Relaxed structures: Pn-3m Cu2O(110) on F-43m BAs(110)

2 cells of Cu2O(110) on 3 of BAs(110), with [1-10] along [1-1-2]; the film is strained by −2.4% and −2.4% in the plane and +4.0% along its normal. The learned potential PET-MAD placed the film on the substrate, for up to three pairs of terminations. DFT then relaxed up to 6 Å on each side of the interface, with the rest of the substrate held and the rest of the film rigid, and the same atoms of each slab alone.

The strained slab of Pn-3m Cu2O(110) alone (64 Cu and 32 O atoms), relaxed in r2SCAN+rVV10:
96
Lattice="3.3803 4.7805 0 -6.7606 4.7805 0 0 0 36" pbc="T T F"
Cu 0.034 1.367 6.582
Cu -1.657 6.142 6.585
O 0.119 3.213 6.834
O -3.371 5.449 6.837
O 0.056 6.843 6.829
O -3.434 9.08 6.827
Cu -1.716 2.935 7.058
Cu -4.979 4.576 7.059
Cu 0.408 5.021 7.058
Cu -3.718 7.273 7.056
Cu 0.848 2.742 8.503
Cu 2.605 4.768 8.5
Cu -2.683 4.92 8.506
Cu -0.626 7.369 8.501
Cu -1.624 2.594 9.989
O -1.694 4.434 10.005
Cu -5.06 4.916 9.988
Cu 0.062 4.987 9.988
O 1.82 5.534 10.003
O -5.123 6.756 10.003
Cu -3.365 7.303 9.99
O -1.609 7.856 10.004
Cu 0.886 2.558 11.564
Cu -2.495 4.949 11.564
Cu 2.576 4.949 11.561
Cu -0.804 7.34 11.561
Cu -1.65 2.555 13.119
O 0.092 3.119 13.121
Cu -5.031 4.945 13.119
Cu 0.04 4.95 13.12
O -3.289 5.51 13.121
O -0.014 6.779 13.121
Cu -3.341 7.34 13.12
O -3.394 9.169 13.121
Cu 0.886 2.559 14.678
Cu -2.494 4.949 14.678
Cu 2.576 4.949 14.681
Cu -0.805 7.339 14.681
Cu -1.65 2.56 16.237
O -1.704 4.389 16.238
Cu -5.031 4.95 16.237
Cu 0.04 4.945 16.237
O 1.782 5.51 16.239
O -5.084 6.779 16.238
Cu -3.341 7.335 16.237
O -1.599 7.9 16.239
Cu 0.886 2.558 17.799
Cu -2.495 4.949 17.799
Cu 2.576 4.949 17.796
Cu -0.804 7.34 17.796
Cu -1.65 2.555 19.355
O 0.092 3.119 19.356
Cu -5.031 4.945 19.355
Cu 0.04 4.95 19.355
O -3.289 5.51 19.356
O -0.014 6.779 19.356
Cu -3.341 7.34 19.355
O -3.394 9.169 19.356
Cu 0.886 2.559 20.913
Cu -2.494 4.949 20.913
Cu 2.576 4.949 20.916
Cu -0.805 7.339 20.916
Cu -1.65 2.56 22.472
O -1.704 4.389 22.473
Cu -5.031 4.95 22.472
Cu 0.04 4.945 22.472
O 1.782 5.51 22.474
O -5.084 6.779 22.473
Cu -3.341 7.335 22.472
O -1.599 7.9 22.474
Cu 0.886 2.558 24.034
Cu -2.495 4.949 24.034
Cu 2.576 4.949 24.031
Cu -0.804 7.34 24.031
Cu -1.665 2.58 25.573
O 0.088 3.124 25.571
Cu -5.046 4.971 25.573
Cu 0.009 4.957 25.58
O -3.293 5.514 25.571
O -0.029 6.791 25.59
Cu -3.371 7.347 25.58
O -3.409 9.181 25.59
Cu 0.996 2.482 27.043
Cu -2.385 4.872 27.043
Cu 2.523 4.984 27.141
Cu -0.857 7.375 27.141
Cu -1.878 2.574 28.503
Cu -5.259 4.965 28.503
Cu -0.051 5.147 28.504
Cu -3.431 7.537 28.504
O 1.694 5.57 28.648
O -1.686 7.961 28.648
O -1.724 4.401 28.735
O -5.105 6.791 28.735
Cu 0.23 3.007 29.431
Cu -3.151 5.397 29.431
